Relaxed structures: Ba2Au2Al6Si3

One point defect at a time was put into Ba2Au2Al6Si3: Al vacancy (5-fold site); Al vacancy (4-fold site); Si vacancy (site 2 of 3). The perfect cell has 26 atoms. Its lattice was held, and the atoms relaxed.

Ba2Au2Al6Si3 (I4mm), relaxed in r2SCAN:
{"group": "I4mm", "cell": {"a": 4.431, "c": 27.415}, "sites": [["Al", "4b", 0, 0.5, 0.097], ["Al", "4b", 0, 0.5, 0.1999], ["Al", "4b", 0, 0.5, 0.4], ["Au", "2a", 0, 0, 0.1456], ["Au", "2a", 0, 0, 0.7505], ["Ba", "2a", 0, 0, 0.0012], ["Ba", "2a", 0, 0, 0.2988], ["Si", "2a", 0, 0, 0.4497], ["Si", "2a", 0, 0, 0.5443], ["Si", "2a", 0, 0, 0.8503]]}

A neutral Al vacancy (5-fold site) in Ba2Au2Al6Si3 (I4mm), 26-atom cell, relaxed in r2SCAN:
25
Lattice="-4.4308 -4.4308 0 -4.4308 4.4308 0 -2.2154 2.2154 -13.7073" pbc="T T T"
Ba -6.647 -2.169 -13.639
Ba -6.646 2.169 -13.639
Si -4.41 -0.001 -12.499
Si -4.451 4.431 -12.499
Al -8.862 2.215 -11.054
Al -4.431 2.215 -11.054
Al -6.646 4.431 -11.141
Au -2.216 2.162 -9.71
Au -6.646 2.268 -9.71
Al -6.646 0 -8.411
Al -8.862 2.215 -8.274
Al -4.431 2.215 -8.272
Al -6.646 4.431 -8.242
Au -4.428 -0.002 -6.876
Au -4.434 4.433 -6.876
Ba -6.65 -2.195 -5.524
Ba -6.642 2.195 -5.524
Si -8.866 0.013 -4.07
Si -4.426 -0.013 -4.07
Al -4.431 -2.215 -2.675
Al -6.646 0 -2.682
Al -2.215 0 -2.683
Al -4.431 2.215 -2.694
Si -6.615 2.214 -1.311
Si -2.246 2.217 -1.311

A neutral Al vacancy (5-fold site) in Ba2Au2Al6Si3 (I4mm), 26-atom cell, relaxed in PBEsol:
25
Lattice="-4.4105 -4.4105 0 -4.4105 4.4105 0 -2.2053 2.2053 -13.4996" pbc="T T T"
Ba -6.616 -2.174 -13.459
Ba -6.615 2.174 -13.459
Si -8.816 0 -12.319
Si -4.416 0 -12.319
Al -6.616 4.411 -10.981
Al -8.821 2.205 -10.895
Al -4.411 2.205 -10.895
Au -2.205 2.159 -9.553
Au -6.616 2.252 -9.553
Al -6.616 0 -8.244
Al -8.821 2.205 -8.111
Al -4.411 2.205 -8.109
Al -6.616 4.411 -8.083
Au -8.822 0.002 -6.705
Au -4.41 -0.002 -6.705
Ba -6.619 -2.186 -5.42
Ba -6.612 2.186 -5.42
Si -8.825 0.011 -4.074
Si -4.406 -0.011 -4.074
Al -4.411 -2.205 -2.659
Al -6.616 0 -2.67
Al -2.205 0 -2.669
Al -4.411 2.205 -2.681
Si -6.591 2.204 -1.295
Si -2.23 2.207 -1.295

A neutral Al vacancy (4-fold site) in Ba2Au2Al6Si3 (I4mm), 26-atom cell, relaxed in r2SCAN:
25
Lattice="-4.4308 -4.4308 0 -4.4308 4.4308 0 -2.2154 2.2154 -13.7073" pbc="T T T"
Si -4.431 0.034 -12.548
Si -4.431 4.396 -12.548
Al -6.646 0 -11.084
Al -8.862 2.215 -11.087
Al -4.431 2.215 -11.075
Al -6.646 4.431 -11.085
Au -6.637 -2.216 -9.735
Au -6.655 2.216 -9.735
Al -6.646 0 -8.228
Al -8.862 2.215 -8.227
Al -4.431 2.215 -8.231
Al -6.646 4.431 -8.233
Au -4.403 0.002 -6.821
Au -4.458 4.429 -6.821
Ba -6.646 -2.165 -5.437
Ba -6.647 2.165 -5.437
Si -4.34 0.001 -4.098
Si -4.521 4.43 -4.098
Al -4.431 -2.215 -2.699
Al -2.215 0 -2.709
Al -4.431 2.215 -2.7
Si -2.216 2.172 -1.306
Si -6.646 2.259 -1.306
Ba -8.816 0 -0.049
Ba -4.477 0 -0.049

A neutral Al vacancy (4-fold site) in Ba2Au2Al6Si3 (I4mm), 26-atom cell, relaxed in PBEsol:
25
Lattice="-4.4105 -4.4105 0 -4.4105 4.4105 0 -2.2053 2.2053 -13.4996" pbc="T T T"
Si -4.41 0.027 -12.379
Si -4.411 4.384 -12.379
Al -6.616 0 -10.928
Al -8.821 2.205 -10.933
Al -4.411 2.205 -10.918
Al -6.616 4.411 -10.93
Au -6.608 -2.206 -9.575
Au -6.623 2.206 -9.575
Al -6.616 0 -8.073
Al -8.821 2.205 -8.076
Al -4.411 2.205 -8.078
Al -6.616 4.411 -8.079
Au -4.385 0.001 -6.67
Au -4.436 4.409 -6.67
Ba -6.616 -2.159 -5.337
Ba -6.616 2.159 -5.337
Si -4.337 0 -4.068
Si -4.484 4.41 -4.068
Al -4.411 -2.205 -2.676
Al -2.205 0 -2.678
Al -4.411 2.205 -2.677
Si -6.615 2.221 -1.31
Si -2.206 2.189 -1.31
Ba -8.788 0 -0.058
Ba -4.444 0 -0.058

A neutral Si vacancy (site 2 of 3) in Ba2Au2Al6Si3 (I4mm), 26-atom cell, relaxed in r2SCAN:
25
Lattice="-4.4308 -4.4308 0 -4.4308 4.4308 0 -2.2154 2.2154 -13.7073" pbc="T T T"
Ba -6.646 2.215 -13.689
Ba -2.215 2.215 -13.688
Si -4.431 4.431 -12.439
Al -6.568 -0.001 -11.038
Al -4.43 2.138 -11.038
Al -8.862 2.293 -11.038
Al -6.724 4.432 -11.038
Au -6.646 2.215 -9.681
Au -2.215 2.215 -9.676
Al -6.672 0.004 -8.207
Al -8.858 2.189 -8.207
Al -4.435 2.242 -8.207
Al -6.62 4.427 -8.207
Au -4.431 0 -6.854
Au -4.431 4.431 -6.793
Ba -2.215 2.215 -5.487
Ba -6.646 2.215 -5.446
Si -4.431 0 -4.152
Si -4.431 4.431 -4.151
Al -4.427 -2.213 -2.77
Al -6.643 0.004 -2.77
Al -2.218 -0.004 -2.77
Al -4.435 2.213 -2.77
Si -6.646 2.215 -1.476
Si -2.215 2.215 -1.393

A neutral Si vacancy (site 2 of 3) in Ba2Au2Al6Si3 (I4mm), 26-atom cell, relaxed in PBEsol:
25
Lattice="-4.4105 -4.4105 0 -4.4105 4.4105 0 -2.2053 2.2053 -13.4996" pbc="T T T"
Si -4.411 4.411 -12.294
Al -6.523 -0.001 -10.913
Al -4.41 2.113 -10.913
Al -8.822 2.298 -10.913
Al -6.708 4.411 -10.913
Au -6.616 2.205 -9.547
Au -2.205 2.205 -9.543
Al -6.639 0.003 -8.071
Al -8.818 2.182 -8.071
Al -4.414 2.229 -8.071
Al -6.592 4.407 -8.071
Au -4.411 0 -6.709
Au -4.411 4.411 -6.66
Ba -2.205 2.205 -5.381
Ba -6.616 2.205 -5.35
Si -4.411 0 -4.11
Si -4.411 4.411 -4.101
Al -4.393 -2.202 -2.716
Al -6.613 0.018 -2.716
Al -2.208 -0.018 -2.716
Al -4.428 2.202 -2.716
Si -6.616 2.205 -1.369
Si -2.205 2.205 -1.336
Ba -4.411 0 -0.007
Ba -4.411 4.411 -0.007
